Relaxed structures from a DFT study of thiophene adsorbed on bare monoclinic HfO2(-111)

They can include metastable forms and reference structures, such as a clean host or a free molecule. Learned potentials proposed many of the starting structures, and made any amorphous part.

A slab (C4H4Hf36O72S), relaxed in r2SCAN+rVV10 with the first 36 atoms held:
117
Lattice="11.8704 0 0 -4.9449 11.0328 0 0 0 30" pbc="T T F"
O 7.925 3.174 5
O 2.319 6.852 5
O -3.286 10.529 5
O 10.59 0.415 5.448
O 4.985 4.093 5.448
O -0.62 7.771 5.448
O 4.385 0.5 5.553
O -1.22 4.177 5.553
O 5.045 7.855 5.553
O 8.164 0.628 5.949
Hf 9.442 2.306 5.904
O 2.559 4.306 5.949
Hf 3.837 5.984 5.904
O -3.046 7.983 5.949
Hf -1.768 9.662 5.904
O 1.771 1.988 6.135
O 8.036 5.665 6.135
O 2.431 9.343 6.135
Hf 3.791 2.556 6.16
Hf -1.815 6.234 6.16
Hf 4.451 9.911 6.16
Hf 6.25 0.095 6.445
Hf 0.579 0.316 6.425
Hf 0.645 3.773 6.445
Hf 6.844 3.994 6.425
Hf 6.91 7.45 6.445
Hf 1.239 7.671 6.425
O 5.826 2.099 6.943
O 0.221 5.776 6.943
O 6.486 9.454 6.943
O -0.571 2.208 7.154
O 5.695 5.886 7.154
O 0.089 9.564 7.154
O 8.513 3.061 7.492
O 2.908 6.738 7.492
O -2.697 10.416 7.492
O 3.739 2.892 8.131
O -1.867 6.58 8.13
O 4.397 10.255 8.128
O 6.637 0.183 8.496
O 1.034 3.859 8.495
O 7.298 7.535 8.498
O 0.226 0.264 8.735
O 6.493 3.941 8.733
O 0.887 7.619 8.733
Hf 5.488 2.021 9.033
Hf -0.121 5.702 9.031
Hf 6.146 9.382 9.042
O 4.213 0.431 9.197
O -1.396 4.111 9.173
O 4.875 7.783 9.192
Hf -0.287 2.241 9.27
Hf 5.98 5.918 9.271
Hf 0.376 9.598 9.272
Hf 8.54 3.543 9.496
Hf 2.935 7.217 9.498
Hf -2.673 10.884 9.503
O 9.649 1.676 9.593
O 4.038 5.347 9.57
O -1.56 9.025 9.582
Hf 8.378 0.076 9.745
Hf 2.769 3.76 9.736
Hf -2.842 7.44 9.746
O 1.765 1.835 10.044
O 8.03 5.52 10.044
O 2.422 9.194 10.044
O 7.223 1.921 10.28
O 1.614 5.596 10.277
O -3.981 9.274 10.276
O 4.519 2.884 10.646
O -1.094 6.553 10.647
O 5.147 10.221 10.636
O -0.236 2.796 11.261
O 6.002 6.383 11.281
O 0.415 10.098 11.278
O 8.83 3.582 11.618
O 3.228 7.239 11.61
O -2.366 10.921 11.634
O 8.043 0.012 11.846
O 2.436 3.686 11.827
O -3.182 7.373 11.839
Hf 1.42 1.789 12.302
Hf 7.613 2.016 12.329
Hf 7.68 5.469 12.341
Hf 2.009 5.684 12.328
Hf 2.077 9.139 12.337
O 0.187 0.149 12.426
Hf -3.599 9.374 12.36
Hf 4.467 3.226 12.614
O 6.488 3.799 12.641
Hf -1.134 6.91 12.611
O 0.885 7.472 12.612
Hf 5.122 10.579 12.627
O 6.339 8.836 12.763
O 5.702 1.483 12.85
Hf -1.185 3.488 12.855
O 0.107 5.158 12.88
Hf 5.077 7.159 12.86
Hf -0.515 10.831 12.869
O 9.469 1.632 13.238
O 3.868 5.282 13.233
O -1.688 8.934 13.204
O 3.265 1.689 13.322
O -2.334 5.37 13.329
O 3.916 9.017 13.318
O 0.314 2.557 13.761
O 6.601 6.292 13.774
O 1.004 9.957 13.775
H 11.41 0.981 15.039
S -3.95 10.072 15.309
C 6.441 10.964 15.311
C 5.407 10.174 15.729
C 7.139 8.629 15.832
H 4.391 10.534 15.837
H 7.692 7.707 15.921
C 5.809 8.836 16.023
H 5.131 8.06 16.353

A slab (C4H4Hf36O72S), relaxed in r2SCAN+rVV10 with the first 36 atoms held:
117
Lattice="11.8704 0 0 -4.9449 11.0328 0 0 0 30" pbc="T T F"
O 7.925 3.174 5
O 2.319 6.852 5
O -3.286 10.529 5
O 10.59 0.415 5.448
O 4.985 4.093 5.448
O -0.62 7.771 5.448
O 4.385 0.5 5.553
O -1.22 4.177 5.553
O 5.045 7.855 5.553
O 8.164 0.628 5.949
Hf 9.442 2.306 5.904
O 2.559 4.306 5.949
Hf 3.837 5.984 5.904
O -3.046 7.983 5.949
Hf -1.768 9.662 5.904
O 1.771 1.988 6.135
O 8.036 5.665 6.135
O 2.431 9.343 6.135
Hf 3.791 2.556 6.16
Hf -1.815 6.234 6.16
Hf 4.451 9.911 6.16
Hf 6.25 0.095 6.445
Hf 0.579 0.316 6.425
Hf 0.645 3.773 6.445
Hf 6.844 3.994 6.425
Hf 6.91 7.45 6.445
Hf 1.239 7.671 6.425
O 5.826 2.099 6.943
O 0.221 5.776 6.943
O 6.486 9.454 6.943
O -0.571 2.208 7.154
O 5.695 5.886 7.154
O 0.089 9.564 7.154
O 8.513 3.061 7.492
O 2.908 6.738 7.492
O -2.697 10.416 7.492
O 3.736 2.896 8.129
O -1.868 6.568 8.131
O 4.398 10.254 8.131
O 6.636 0.18 8.498
O 1.032 3.859 8.496
O 7.298 7.535 8.495
O 0.227 0.262 8.734
O 6.491 3.941 8.734
O 0.887 7.618 8.734
Hf 5.485 2.027 9.042
Hf -0.118 5.698 9.033
Hf 6.145 9.379 9.031
O 4.216 0.428 9.201
O -1.392 4.108 9.197
O 4.871 7.788 9.182
Hf -0.284 2.241 9.27
Hf 5.977 5.918 9.271
Hf 0.374 9.595 9.275
Hf 8.538 3.53 9.502
Hf 2.934 7.219 9.496
Hf -2.67 10.892 9.5
O 9.649 1.669 9.577
O 4.04 5.354 9.583
O -1.569 9.022 9.567
Hf 8.37 0.083 9.744
Hf 2.772 3.755 9.746
Hf -2.837 7.434 9.737
O 1.762 1.837 10.045
O 8.029 5.511 10.046
O 2.425 9.197 10.043
O 7.228 1.918 10.278
O 1.617 5.598 10.28
O -3.992 9.27 10.278
O 4.497 2.884 10.637
O -1.087 6.561 10.646
O 5.172 10.233 10.646
O -0.252 2.735 11.274
O 6.018 6.444 11.27
O 0.388 10.044 11.287
O 8.837 3.562 11.629
O 3.223 7.255 11.619
O -2.381 10.91 11.614
O 8.03 0.011 11.836
O 2.434 3.689 11.842
O -3.172 7.359 11.828
Hf 1.411 1.78 12.334
Hf 7.683 5.462 12.313
Hf 2.006 5.689 12.331
Hf 2.076 9.138 12.336
Hf -3.598 9.357 12.33
Hf 7.603 2.011 12.354
O 6.465 3.81 12.497
O 0.22 0.113 12.619
Hf 4.458 3.219 12.631
Hf -1.139 6.9 12.616
O 0.881 7.47 12.644
Hf 5.128 10.584 12.612
O 5.669 1.468 12.736
O 0.093 5.156 12.844
Hf -1.179 3.473 12.862
Hf 5.079 7.159 12.862
O 6.365 8.833 12.865
Hf -0.529 10.827 12.875
O 9.499 1.589 13.223
O 3.862 5.302 13.242
O -1.74 8.951 13.237
O 3.245 1.666 13.305
O -2.341 5.36 13.327
O 3.931 9.045 13.331
O 0.335 2.6 13.771
O 6.59 6.253 13.765
O 1.007 9.959 13.772
H 6.09 4.617 15.195
H 8.179 3.013 15.274
C 7.154 2.679 15.387
C 6.025 3.552 15.388
C 6.815 1.374 15.631
C 4.856 2.88 15.623
H 7.45 0.502 15.666
H 3.86 3.284 15.729
S 5.133 1.198 15.874

A slab (C4H4Hf36O72S), relaxed in r2SCAN+rVV10 with the first 36 atoms held:
117
Lattice="11.8704 0 0 -4.9449 11.0328 0 0 0 30" pbc="T T F"
O 7.925 3.174 5
O 2.319 6.852 5
O -3.286 10.529 5
O 10.59 0.415 5.448
O 4.985 4.093 5.448
O -0.62 7.771 5.448
O 4.385 0.5 5.553
O -1.22 4.177 5.553
O 5.045 7.855 5.553
O 8.164 0.628 5.949
Hf 9.442 2.306 5.904
O 2.559 4.306 5.949
Hf 3.837 5.984 5.904
O -3.046 7.983 5.949
Hf -1.768 9.662 5.904
O 1.771 1.988 6.135
O 8.036 5.665 6.135
O 2.431 9.343 6.135
Hf 3.791 2.556 6.16
Hf -1.815 6.234 6.16
Hf 4.451 9.911 6.16
Hf 6.25 0.095 6.445
Hf 0.579 0.316 6.425
Hf 0.645 3.773 6.445
Hf 6.844 3.994 6.425
Hf 6.91 7.45 6.445
Hf 1.239 7.671 6.425
O 5.826 2.099 6.943
O 0.221 5.776 6.943
O 6.486 9.454 6.943
O -0.571 2.208 7.154
O 5.695 5.886 7.154
O 0.089 9.564 7.154
O 8.513 3.061 7.492
O 2.908 6.738 7.492
O -2.697 10.416 7.492
O 3.739 2.893 8.131
O -1.867 6.58 8.13
O 4.397 10.255 8.129
O 6.637 0.183 8.496
O 1.034 3.859 8.495
O 7.297 7.535 8.498
O 0.226 0.264 8.735
O 6.493 3.941 8.734
O 0.887 7.619 8.734
Hf 5.488 2.021 9.033
Hf -0.121 5.703 9.031
Hf 6.146 9.382 9.042
O 4.212 0.431 9.196
O -1.396 4.111 9.172
O 4.875 7.783 9.192
Hf -0.288 2.242 9.27
Hf 5.98 5.919 9.271
Hf 0.376 9.598 9.272
Hf 8.54 3.544 9.496
Hf 2.935 7.217 9.498
Hf -2.673 10.884 9.504
O 9.649 1.677 9.593
O 4.037 5.347 9.571
O -1.559 9.025 9.582
Hf 8.378 0.076 9.745
Hf 2.769 3.76 9.736
Hf -2.842 7.44 9.746
O 1.765 1.835 10.044
O 8.03 5.521 10.044
O 2.422 9.195 10.045
O 7.223 1.921 10.28
O 1.614 5.596 10.277
O -3.981 9.274 10.277
O 4.519 2.884 10.646
O -1.095 6.552 10.647
O 5.147 10.222 10.636
O -0.237 2.796 11.261
O 6.002 6.383 11.28
O 0.415 10.1 11.278
O 8.83 3.582 11.618
O 3.227 7.239 11.61
O -2.367 10.921 11.634
O 8.043 0.012 11.846
O 2.436 3.686 11.827
O -3.182 7.373 11.839
Hf 1.42 1.789 12.302
Hf 7.613 2.017 12.329
Hf 7.68 5.469 12.341
Hf 2.009 5.684 12.328
Hf 2.076 9.139 12.336
O 0.188 0.148 12.432
Hf -3.6 9.374 12.36
Hf 4.466 3.227 12.615
O 6.487 3.8 12.64
Hf -1.134 6.911 12.611
O 0.884 7.473 12.61
Hf 5.121 10.579 12.628
O 6.338 8.836 12.763
O 5.702 1.484 12.852
Hf -1.185 3.489 12.855
O 0.107 5.159 12.881
Hf 5.077 7.159 12.86
Hf -0.515 10.831 12.869
O 9.468 1.633 13.239
O 3.867 5.282 13.234
O -1.689 8.935 13.204
O 3.265 1.689 13.322
O -2.334 5.371 13.329
O 3.914 9.017 13.316
O 0.315 2.559 13.761
O 6.601 6.292 13.774
O 1.003 9.957 13.774
H -0.433 0.987 15.03
S -3.977 10.042 15.328
C 6.439 10.973 15.308
C 5.378 10.213 15.713
C 7.066 8.622 15.847
H 4.371 10.601 15.807
H 7.593 7.687 15.945
C 5.74 8.866 16.019
H 5.036 8.111 16.343

A slab (C4H4Hf36O72S), relaxed in r2SCAN+rVV10 with the first 36 atoms held:
117
Lattice="11.8704 0 0 -4.9449 11.0328 0 0 0 30" pbc="T T F"
O 7.925 3.174 5
O 2.319 6.852 5
O -3.286 10.529 5
O 10.59 0.415 5.448
O 4.985 4.093 5.448
O -0.62 7.771 5.448
O 4.385 0.5 5.553
O -1.22 4.177 5.553
O 5.045 7.855 5.553
O 8.164 0.628 5.949
Hf 9.442 2.306 5.904
O 2.559 4.306 5.949
Hf 3.837 5.984 5.904
O -3.046 7.983 5.949
Hf -1.768 9.662 5.904
O 1.771 1.988 6.135
O 8.036 5.665 6.135
O 2.431 9.343 6.135
Hf 3.791 2.556 6.16
Hf -1.815 6.234 6.16
Hf 4.451 9.911 6.16
Hf 6.25 0.095 6.445
Hf 0.579 0.316 6.425
Hf 0.645 3.773 6.445
Hf 6.844 3.994 6.425
Hf 6.91 7.45 6.445
Hf 1.239 7.671 6.425
O 5.826 2.099 6.943
O 0.221 5.776 6.943
O 6.486 9.454 6.943
O -0.571 2.208 7.154
O 5.695 5.886 7.154
O 0.089 9.564 7.154
O 8.513 3.061 7.492
O 2.908 6.738 7.492
O -2.697 10.416 7.492
O 3.738 2.892 8.131
O -1.867 6.58 8.13
O 4.397 10.255 8.129
O 6.637 0.183 8.496
O 1.034 3.858 8.495
O 7.297 7.535 8.498
O 0.226 0.264 8.735
O 6.493 3.941 8.733
O 0.887 7.619 8.734
Hf 5.488 2.021 9.033
Hf -0.121 5.703 9.031
Hf 6.146 9.382 9.042
O 4.212 0.431 9.196
O -1.396 4.111 9.173
O 4.875 7.783 9.193
Hf -0.288 2.242 9.27
Hf 5.98 5.919 9.271
Hf 0.376 9.598 9.272
Hf 8.54 3.544 9.496
Hf 2.935 7.217 9.498
Hf -2.673 10.884 9.504
O 9.648 1.677 9.592
O 4.037 5.347 9.57
O -1.56 9.025 9.582
Hf 8.378 0.076 9.746
Hf 2.769 3.76 9.736
Hf -2.842 7.44 9.746
O 1.765 1.835 10.044
O 8.03 5.521 10.044
O 2.422 9.195 10.045
O 7.223 1.921 10.28
O 1.614 5.595 10.277
O -3.981 9.274 10.277
O 4.519 2.884 10.646
O -1.095 6.553 10.647
O 5.148 10.223 10.637
O -0.237 2.794 11.262
O 6.001 6.382 11.281
O 0.414 10.1 11.277
O 8.829 3.582 11.617
O 3.227 7.238 11.61
O -2.367 10.921 11.633
O 8.043 0.012 11.846
O 2.436 3.686 11.827
O -3.183 7.372 11.839
Hf 1.42 1.789 12.302
Hf 7.612 2.017 12.329
Hf 7.68 5.469 12.341
Hf 2.008 5.683 12.328
Hf 2.075 9.139 12.336
O 0.189 0.147 12.436
Hf -3.6 9.374 12.36
Hf 4.466 3.226 12.615
O 6.487 3.799 12.641
Hf -1.134 6.91 12.611
O 0.884 7.472 12.611
Hf 5.12 10.579 12.629
O 6.337 8.835 12.761
O 5.702 1.484 12.852
Hf -1.186 3.489 12.855
O 0.106 5.159 12.88
Hf 5.076 7.158 12.86
Hf -0.515 10.831 12.869
O 9.467 1.633 13.239
O 3.867 5.281 13.234
O -1.69 8.935 13.204
O 3.265 1.689 13.322
O -2.334 5.37 13.329
O 3.914 9.016 13.315
O 0.315 2.56 13.761
O 6.601 6.292 13.774
O 1.003 9.957 13.774
H -0.416 0.989 15.027
S -3.99 10.024 15.339
C 6.44 10.976 15.307
C 5.365 10.232 15.704
H 4.363 10.635 15.791
C 7.029 8.617 15.854
H 7.542 7.674 15.958
C 5.705 8.88 16.015
H 4.987 8.137 16.337
